Relaxed crystal structures

HoPO4 (I41/amd), relaxed in HSE06:
{"group": "I4_1/amd", "origin": 2, "cell": {"a": 6.882, "c": 5.983}, "sites": [["Ho", "4a", 0, 0.75, 0.125], ["P", "4b", 0, 0.25, 0.375], ["O", "16h", 0, 0.0755, 0.2145]]}

HoPO4 (P21/c), relaxed in HSE06:
{"group": "P2_1/n", "cell": {"a": 6.565, "b": 6.75, "c": 6.272, "beta": 104.43}, "sites": [["Ho", "4e", 0.2821, 0.1504, 0.0896], ["P", "4e", 0.3017, 0.1595, 0.6119], ["O", "4e", 0.2538, 0.0011, 0.431], ["O", "4e", 0.3865, 0.3388, 0.5085], ["O", "4e", 0.4703, 0.0971, 0.8177], ["O", "4e", 0.1168, 0.2073, 0.7108]]}

SrP2O6 (P21/c), relaxed in HSE06:
{"group": "P2_1/c", "cell": {"a": 7.245, "b": 7.996, "c": 17.578, "beta": 90.56}, "sites": [["Sr", "4e", 0.0161, 0.157, 0.3275], ["Sr", "4e", 0.4811, 0.619, 0.1025], ["P", "4e", 0.1381, 0.1967, 0.5408], ["P", "4e", 0.2302, 0.0189, 0.1443], ["P", "4e", 0.2574, 0.7083, 0.9101], ["P", "4e", 0.3701, 0.516, 0.3073], ["O", "4e", 0.0754, 0.0635, 0.195], ["O", "4e", 0.0764, 0.7399, 0.9578], ["O", "4e", 0.1776, 0.0547, 0.5934], ["O", "4e", 0.1895, 0.1809, 0.4595], ["O", "4e", 0.2304, 0.5876, 0.8462], ["O", "4e", 0.2328, 0.1353, 0.0708], ["O", "4e", 0.2389, 0.6575, 0.617], ["O", "4e", 0.289, 0.607, 0.3802], ["O", "4e", 0.303, 0.5902, 0.2348], ["O", "4e", 0.3405, 0.166, 0.8207], ["O", "4e", 0.4099, 0.6619, 0.9637], ["O", "4e", 0.4169, 0.0671, 0.1871]]}

CaTi4(PO4)6 (R-3), relaxed in HSE06:
{"group": "R-3", "cell": {"a": 8.459, "c": 21.907}, "sites": [["Ca", "3a", 0, 0, 0], ["Ti", "6c", 0, 0, 0.1485], ["Ti", "6c", 0, 0, 0.3593], ["P", "18f", 0.0049, 0.2874, 0.7479], ["O", "18f", 0.0047, 0.8154, 0.1932], ["O", "18f", 0.0032, 0.8243, 0.9134], ["O", "18f", 0.0539, 0.2083, 0.6937], ["O", "18f", 0.0548, 0.21, 0.4066]]}

RbBePO4 (Pna21), relaxed in HSE06:
{"group": "Pna2_1", "cell": {"a": 8.656, "b": 8.645, "c": 5.011}, "sites": [["Rb", "4a", 0.004, 0.2, 0], ["Be", "4a", 0.1756, 0.409, 0.4933], ["P", "4a", 0.1845, 0.5833, 0.9919], ["O", "4a", 0.01, 0.6027, 0.9873], ["O", "4a", 0.2403, 0.2376, 0.4193], ["O", "4a", 0.2362, 0.461, 0.787], ["O", "4a", 0.2392, 0.5321, 0.2702]]}

Na2ZnNb(PO4)3 (Cc), relaxed in HSE06:
{"group": "Cc", "cell": {"a": 15.198, "b": 8.759, "c": 8.858, "beta": 124.33}, "sites": [["Na", "4a", 0, 0.1074, 0], ["Na", "4a", 0.2404, 0.2544, 0.2119], ["Zn", "4a", 0.09, 0.2521, 0.7985], ["Nb", "4a", 0.3845, 0.2442, 0.6851], ["P", "4a", -0.0097, 0.4566, 0.0057], ["P", "4a", 0.132, 0.108, 0.4894], ["P", "4a", 0.347, 0.3958, 0.0105], ["O", "4a", 0.0356, 0.1779, 0.3049], ["O", "4a", 0.0426, 0.4461, 0.6701], ["O", "4a", 0.0639, 0.3473, 0.9978], ["O", "4a", 0.1115, 0.1314, 0.6335], ["O", "4a", 0.1472, 0.0596, 0.974], ["O", "4a", 0.2336, 0.1959, 0.5309], ["O", "4a", 0.2438, 0.333, 0.9645], ["O", "4a", 0.3458, 0.4243, 0.5098], ["O", "4a", 0.3673, 0.3577, 0.8559], ["O", "4a", 0.4004, 0.142, 0.4976], ["O", "4a", 0.4269, 0.0625, 0.8285], ["O", "4a", 0.4398, 0.3433, 0.1934]]}
